Relaxed structures: amorphous N42Si30C28 at 3.227 g/cm³

A learned potential made each cell by melting and quenching, and DFT then relaxed it at 0 K.

A cell of the glass, at a fixed density (28 C, 42 N and 30 Si atoms), relaxed in r2SCAN+rVV10:
100
Lattice="9.6882 0 0 0 9.6882 0 0 0 9.6882" pbc="T T T"
C 4.78 0.616 0.149
N 9.349 5.607 0.061
Si 1.042 8.537 0.145
N 7.393 4.034 0.23
N 6.81 6.787 0.371
N 4.821 4.913 0.534
N 1.884 7.015 0.582
Si 9.097 4.059 0.71
C 8.329 0.219 0.85
C 6.088 0.894 0.806
C 3.687 9.625 0.904
Si 6.456 5.247 1.008
C 9.288 9.016 1.215
N 4.334 8.306 1.266
N 2.489 3.761 1.514
C 7.079 0.135 1.664
Si 3.045 7.321 1.753
Si 3.947 4.502 1.974
N 3.408 0.728 2.106
C 6.367 1.373 2.172
N 9.414 3.693 2.337
N 0.85 1.526 2.493
C 8.861 8.524 2.543
Si 1.331 3.188 2.614
N 7.222 2.374 2.661
N 6.593 5.201 2.727
N 3.749 6.061 2.686
N 1.956 8.343 2.688
C 7.422 8.922 2.8
Si 4.692 1.542 2.908
N 4.726 3.271 2.884
Si 1.949 0.336 2.979
Si 8.88 1.914 3.075
C 9.467 7.408 3.23
Si 6.348 3.652 3.414
C 1.144 7.443 3.383
N 6.417 8.141 3.421
C 8.495 0.014 3.587
Si 6.913 6.533 3.762
C 8.695 6.561 4.004
N 1.981 3.254 4.217
C 1.748 6.553 4.251
Si 3.542 6.554 4.327
N 5.083 0.949 4.469
Si 5.419 8.943 4.595
N 1.896 0.506 4.699
N 3.903 8.18 4.675
N 9.119 2.263 4.81
C 0.976 5.761 5.03
C 9.275 5.825 5.036
Si 1.111 2.019 5.109
N 6.263 3.561 5.122
C 8.602 9.625 5.087
N 4.048 5.278 5.302
Si 2.931 4.012 5.449
N 6.454 6.306 5.36
C 8.551 1.218 5.625
Si 2.827 9.115 5.641
Si 5.427 2.132 5.665
Si 5.623 4.972 5.914
N 8.775 8.449 5.881
N 3.894 2.784 6.145
C 1.476 4.942 6.103
N 6.109 8.697 6.071
Si 7.293 7.487 6.424
C 8.997 5.525 6.456
N 1.354 2.231 6.822
N 2.033 8.15 6.82
N 3.614 0.28 6.936
C 7.997 1.616 6.997
C 0.476 4.858 7.016
C 6.435 1.442 7.092
Si 0.384 8.509 7.064
Si 2.981 1.827 7.191
N 8.113 6.091 7.229
N 8.226 3.021 7.408
N 5.593 4.752 7.639
Si 6.253 9.367 7.567
Si 0.228 3.231 7.72
N 0.161 0.193 8.109
N 7.317 8.152 8.086
Si 3.351 8.639 8.117
C 8.764 0.867 8.156
Si 6.853 3.724 8.315
N 4.275 7.095 8.411
C 5.962 2.098 8.461
N 0.258 7.51 8.49
Si 4.236 5.394 8.641
N 2.558 4.916 8.694
N 3.396 2.391 8.789
N 5.083 9.277 8.846
Si 8.257 6.856 8.935
C 4.603 1.857 9.029
Si 1.194 6.038 9.081
C 8.109 1.022 9.393
C 6.825 1.437 9.423
N 0.57 3.094 9.387
Si 2.236 3.46 9.568
Si 5.389 7.726 9.635
N 2.564 9.428 9.555

A cell of the glass, at a fixed density (28 C, 42 N and 30 Si atoms), relaxed in r2SCAN+rVV10:
100
Lattice="9.6882 0 0 0 9.6882 0 0 0 9.6882" pbc="T T T"
N 5.84 9.518 0.021
Si 0.677 0.439 0.291
N 4.13 6.899 0.318
C 9.468 7.436 0.304
C 6.991 7.073 0.411
C 0.957 8.299 0.506
Si 7.354 0.346 0.613
N 6.759 3.112 0.803
N 1.902 5.409 0.774
C 8.173 7.756 0.782
Si 5.449 7.898 0.82
Si 8.516 3.249 1.125
Si 3.485 5.619 1.3
C 2.054 8.284 1.27
N 4.087 3.968 1.479
N 7.957 8.902 1.689
N 1.005 1.021 1.818
N 8.894 4.816 1.769
Si 5.727 3.787 1.991
C 2.89 9.002 1.987
C 3.476 1.644 2.14
Si 0.847 5.129 2.051
C 2.301 0.691 2.28
C 3.268 3.187 2.447
N 8.513 2.098 2.485
N 6.191 5.357 2.461
C 4.597 0.872 2.578
C 5.296 8.045 2.619
N 1.788 3.678 2.675
C 4.183 9.078 2.8
Si 7.83 5.62 2.893
N 3.505 6.034 2.972
N 0.841 6.57 3.114
Si 6.985 8.566 3.075
Si 0.216 1.189 3.33
C 5.763 1.249 3.286
C 6.018 2.715 3.442
Si 5.137 6.329 3.427
N 7.908 7.203 3.569
N 2.051 0.859 3.652
Si 7.803 2.976 3.848
N 6.627 0.358 3.934
C 3.771 3.258 3.871
Si 2.225 6.234 4.047
C 1.518 3.441 4.068
Si 9.479 7.636 4.09
N 8.203 4.635 4.203
C 3.947 9.397 4.313
N 9.543 9.399 4.329
N 0.393 2.649 4.376
C 5.015 3.226 4.412
C 2.91 0.575 4.606
C 2.768 2.958 4.821
N 1.653 4.737 4.873
N 5.286 6.117 5.075
N 4.799 8.86 5.24
N 7.825 2.247 5.366
N 2.654 7.2 5.354
C 2.866 1.672 5.557
N 9.682 6.793 5.639
C 2.577 4.165 5.667
Si 8.674 5.377 5.662
Si 4.335 7.318 5.744
Si 6.389 9.48 5.7
C 5.271 3.413 5.771
Si 9.397 2.668 5.899
Si 9.237 9.51 6.153
N 7.751 8.784 6.269
Si 6.548 2.343 6.446
Si 1.39 7.318 6.526
N 9.528 4.168 6.666
N 7.335 5.293 6.667
N 4.571 4.042 6.794
N 5.835 0.875 6.917
C 2.845 1.629 6.863
C 3.219 4.327 6.882
N 1.006 8.911 6.918
N 9.535 1.395 6.961
Si 5.717 5.569 6.964
N 4.849 6.997 7.324
Si 2.191 0.183 7.697
Si 8.269 4.306 7.831
N 7.255 2.82 7.947
N 2.156 6.76 7.946
N 2.6 4.242 8.177
N 3.631 9.104 8.248
Si 4.959 0.556 8.383
Si 8.824 1.924 8.385
Si 2.889 2.518 8.448
Si 3.66 7.398 8.439
N 5.944 5.106 8.791
Si 1.49 5.471 8.83
N 4.573 2.222 8.891
N 1.792 1.259 9.021
Si 5.894 3.385 9.031
C 8.314 5.623 8.951
C 9.491 6.272 9.169
N 9.354 3.207 9.321
C 7.028 5.933 9.329
N 8.712 0.6 9.383

A cell of the glass, at a fixed density (28 C, 42 N and 30 Si atoms), relaxed in r2SCAN+rVV10:
100
Lattice="9.6882 0 0 0 9.6882 0 0 0 9.6882" pbc="T T T"
C 6.429 3.376 0.075
Si 8.071 9.442 0.063
N 0.978 4.087 0.168
C 7.256 5.519 0.218
N 6.407 9.527 0.159
N 8.155 6.676 0.284
Si 1.167 2.482 0.611
C 7.517 4.147 0.585
C 3.449 1.265 0.914
N 2.765 2.36 1.326
Si 2.188 8.211 1.263
Si 5.259 8.976 1.297
Si 1.251 5.265 1.432
N 3.922 7.891 1.367
N 1.015 6.967 1.487
N 4.505 0.839 1.614
N 3.01 5.165 1.552
Si 9.025 7.331 1.642
N 8.834 9.08 1.601
N 0.135 2.09 1.944
Si 8.402 3.303 2.036
Si 3.957 6.434 2.198
N 7.242 1.693 2.262
Si 3.343 3.681 2.32
N 0.025 4.649 2.413
N 4.969 3.334 2.493
Si 5.582 1.795 2.615
N 5.545 6.029 2.641
N 1.886 9.304 2.604
Si 7.669 0.091 2.654
N 6.295 8.69 2.65
Si 0.795 0.908 2.947
N 8.272 6.86 3.067
Si 5.875 4.493 3.297
Si 6.612 7.177 3.323
N 7.5 4.117 3.397
Si 8.732 5.298 3.598
N 3.124 6.849 3.691
C 2.849 9.247 3.688
N 2.657 4.102 3.833
N 5.454 1.116 4.187
N 1.837 1.591 4.17
N 8.224 0.22 4.311
C 2.974 0.811 4.325
C 3.314 8.071 4.291
Si 3.265 5.45 4.824
C 4.221 1.302 4.879
Si 1.709 3.212 4.878
N 5.069 4.526 4.856
N 6.601 6.891 5
C 8.647 8.739 4.979
N 0.074 3.67 5.095
Si 6.809 0.86 5.238
C 9.36 5.153 5.287
C 0.271 8.628 5.344
C 0.83 6.071 5.664
C 1.016 7.457 5.715
C 3.66 7.914 5.802
N 7.285 2.364 5.887
Si 5.593 5.873 5.866
N 4.108 6.558 5.885
C 4.379 2.096 5.958
Si 5.852 3.321 6.003
N 1.973 5.334 6.031
C 0.802 0.092 6.081
Si 7.43 7.915 6.06
Si 8.943 2.709 6.269
N 6.441 9.315 6.359
C 2.209 8.055 6.495
N 9.682 1.167 6.558
C 2.38 3.156 6.559
N 6.476 4.727 6.797
Si 8.112 5.159 6.768
N 1.875 9.451 6.754
C 3.431 2.44 6.948
Si 4.936 8.788 7.068
C 2.17 4.453 7.23
N 8.104 6.81 7.157
N 8.981 3.897 7.587
N 5.537 7.53 7.998
N 4.254 0.309 8.089
C 3.364 4.862 8.135
Si 9.576 0.801 8.247
C 4.155 2.601 8.171
Si 2.21 7.254 8.211
Si 0.693 4.608 8.302
C 4.97 1.509 8.411
N 0.757 6.327 8.41
C 3.639 6.165 8.471
Si 8.986 7.177 8.523
C 4.274 3.902 8.611
N 9.14 8.841 8.562
C 5.057 6.515 8.694
Si 2.733 0.437 8.903
N 1.296 1.416 8.991
N 8.238 1.376 9.106
Si 6.53 1.627 9.299
C 5.416 4.259 9.347
N 2.131 8.586 9.302
C 5.894 5.591 9.392

A cell of the glass, at a fixed density (28 C, 42 N and 30 Si atoms), relaxed in r2SCAN+rVV10:
100
Lattice="9.6882 0 0 0 9.6882 0 0 0 9.6882" pbc="T T T"
Si 6.56 8.209 0.001
C 4.258 0.328 0.055
C 1.815 1.235 0.081
Si 8.87 3.994 0.2
Si 6.079 5.103 0.228
N 5.04 1.589 0.368
C 2.879 0.294 0.495
N 8.044 2.547 0.498
C 4.85 8.712 0.514
N 7.72 5.18 0.683
C 2.627 8.771 1.036
C 4.391 5.58 1.062
N 0.76 1.164 1.168
N 0.587 4.019 1.18
C 3.851 4.203 1.157
C 3.855 8.019 1.226
Si 1.215 6.618 1.368
N 1.362 8.304 1.371
N 7.298 7.698 1.503
C 3.777 6.691 1.872
Si 0.902 2.62 2.016
Si 7.879 6.175 2.02
N 6.995 0.717 2.112
Si 5.525 1.607 2.104
Si 7.834 2.181 2.131
C 3.177 3.909 2.293
N 9.536 6.33 2.326
Si 0.746 9.567 2.357
N 2.527 2.663 2.475
N 6.408 3.006 2.728
Si 7.456 8.917 2.669
C 2.682 6.309 2.798
N 4.478 0.773 3.08
N 9.257 2.261 3.143
C 2.669 4.908 3.164
N 9.047 9.13 3.298
N 1.972 0.214 3.519
N 7.004 5.602 3.452
Si 3.042 1.511 3.561
N 1.919 7.081 3.786
N 6.398 8.463 3.93
Si 0.247 6.404 3.975
Si 6.786 3.987 4.077
C 1.907 4.404 4.212
N 0.627 4.788 4.429
Si 5.167 9.567 4.356
C 9.142 2.19 4.509
Si 2.32 8.563 4.543
Si 6.45 6.848 4.555
C 4.678 6.23 4.666
N 3.365 2.462 4.962
N 8.699 6.988 4.972
Si 9.056 8.615 4.999
C 8.338 3.289 5.077
N 3.891 8.738 5.211
N 5.804 1.127 5.313
C 2.367 3.439 5.326
C 0.583 1.665 5.387
C 9.686 3.999 5.435
C 3.872 5.766 5.468
C 1.034 2.902 5.632
N 5.847 3.786 5.57
N 0.995 8.794 5.612
Si 4.806 2.45 5.886
C 0.986 0.409 6.215
N 6.211 7.157 6.244
N 8.262 9.644 6.205
Si 7.226 3.482 6.581
Si 2.797 4.859 6.574
Si 4.63 7.899 6.603
Si 6.662 0.566 6.67
N 1.346 5.807 6.815
C 9.331 0.496 6.904
Si 9.564 4.915 7.05
N 7.829 5.021 7.162
C 2.017 0.586 7.355
N 5.348 9.286 7.397
N 7.081 2.032 7.506
N 4.338 2.201 7.519
Si 6.979 6.44 7.535
Si 3.905 0.59 7.803
N 3.392 7.35 7.797
Si 1.68 6.945 8.041
C 9.498 0.804 8.219
N 3.349 4.569 8.214
N 0.395 7.88 8.33
C 1.235 0.833 8.449
N 0.162 4.071 8.471
N 7.787 7.546 8.557
N 5.744 6.355 8.738
C 8.924 8.241 8.66
Si 3.989 6.111 8.899
C 8.556 0 8.982
N 5.838 3.665 9.123
Si 6.68 2.096 9.188
Si 4.125 3.105 9.153
N 7.327 0.204 9.311
Si 1.671 4.152 9.399
N 2.398 2.563 9.474
N 1.811 6.006 9.575

A cell of the glass, at a fixed density (28 C, 42 N and 30 Si atoms), relaxed in r2SCAN+rVV10:
100
Lattice="9.6882 0 0 0 9.6882 0 0 0 9.6882" pbc="T T T"
N 7.478 4.159 0.076
C 1.079 0.348 0.218
Si 1.832 4.814 0.247
N 7.271 6.603 0.156
N 8.016 9.33 0.34
Si 8.209 1.319 0.423
N 6.538 1.716 0.4
N 0.354 4.059 0.373
N 4.347 6.47 0.356
C 3.163 1.685 0.542
N 4.978 9.081 0.549
C 0.573 8.689 0.765
C 2.085 1.006 0.984
Si 4.332 4.845 1.051
Si 5.407 0.906 1.31
Si 8.645 3.862 1.293
C 8.889 8.761 1.285
Si 4.69 7.717 1.542
N 4.113 2.043 1.577
N 2.777 4.69 1.683
Si 6.824 5.95 1.729
N 8.807 2.198 1.787
C 1.484 8.14 1.772
N 5.58 4.726 2.162
N 2.351 0.535 2.304
C 2.525 8.917 2.272
N 8.258 5.165 2.381
C 8.459 8.23 2.433
N 6.028 7.28 2.522
N 6.019 0.417 2.754
N 3.623 8.296 2.807
C 1.045 7.496 2.876
C 9.288 5.867 2.979
C 9.322 7.265 3.037
Si 3.161 1.903 3.11
N 1.643 2.715 3.215
Si 6.848 8.673 3.159
Si 0.045 2.124 3.268
Si 2.177 4.393 3.531
N 0.673 5.259 3.467
Si 5.396 4.024 3.749
N 0.112 0.534 3.876
N 6.526 2.754 3.938
N 3.79 3.35 4.175
Si 5.944 1.125 4.364
N 2.974 5.815 4.374
Si 3.77 8.72 4.447
N 3.962 0.834 4.483
Si 1.594 6.804 4.464
Si 8.083 2.947 4.71
N 6.793 9.364 4.793
C 9.509 0.022 4.925
N 5.555 5.192 5.005
N 8.287 4.564 5.173
N 2.302 8.277 5.187
Si 4.204 6.186 5.449
N 4.835 7.808 5.392
N 1.356 4.014 5.474
C 3.315 1.457 5.618
C 3.476 2.931 5.715
N 7.528 7.087 5.705
Si 7.03 5.487 5.764
N 0.556 6.545 5.863
Si 0.024 4.935 6.04
Si 6.362 8.28 6.012
N 9.204 9.208 5.985
C 6.182 1.737 6.185
C 2.092 3.348 6.262
C 7.477 2.188 6.38
Si 9.016 7.582 6.351
C 2.692 0.844 6.613
Si 2.448 8.791 6.777
C 4.435 3.151 6.925
C 5.211 1.907 7.204
N 3.949 5.896 7.161
N 6.669 5.235 7.429
Si 5.091 4.74 7.51
C 1.691 2.922 7.65
N 9.213 4.717 7.673
C 7.64 2.336 7.76
N 6.368 8.573 7.751
C 2.24 1.453 7.901
N 1.124 8.931 7.86
N 3.561 8.295 8.001
N 8.806 7.311 8.09
C 4.707 1.158 8.205
C 3.727 3.25 8.41
N 8.729 2.022 8.54
Si 0.139 3.374 8.467
C 2.486 3.907 8.483
Si 4.932 9.116 8.537
C 1.363 0.389 8.56
Si 7.889 5.466 8.625
Si 3.389 6.722 8.582
C 3.501 1.8 8.788
Si 0.644 7.631 8.909
Si 7.481 8.074 8.975
Si 6.412 3.02 9.091
N 4.841 3.936 9.144
N 1.779 6.415 9.13
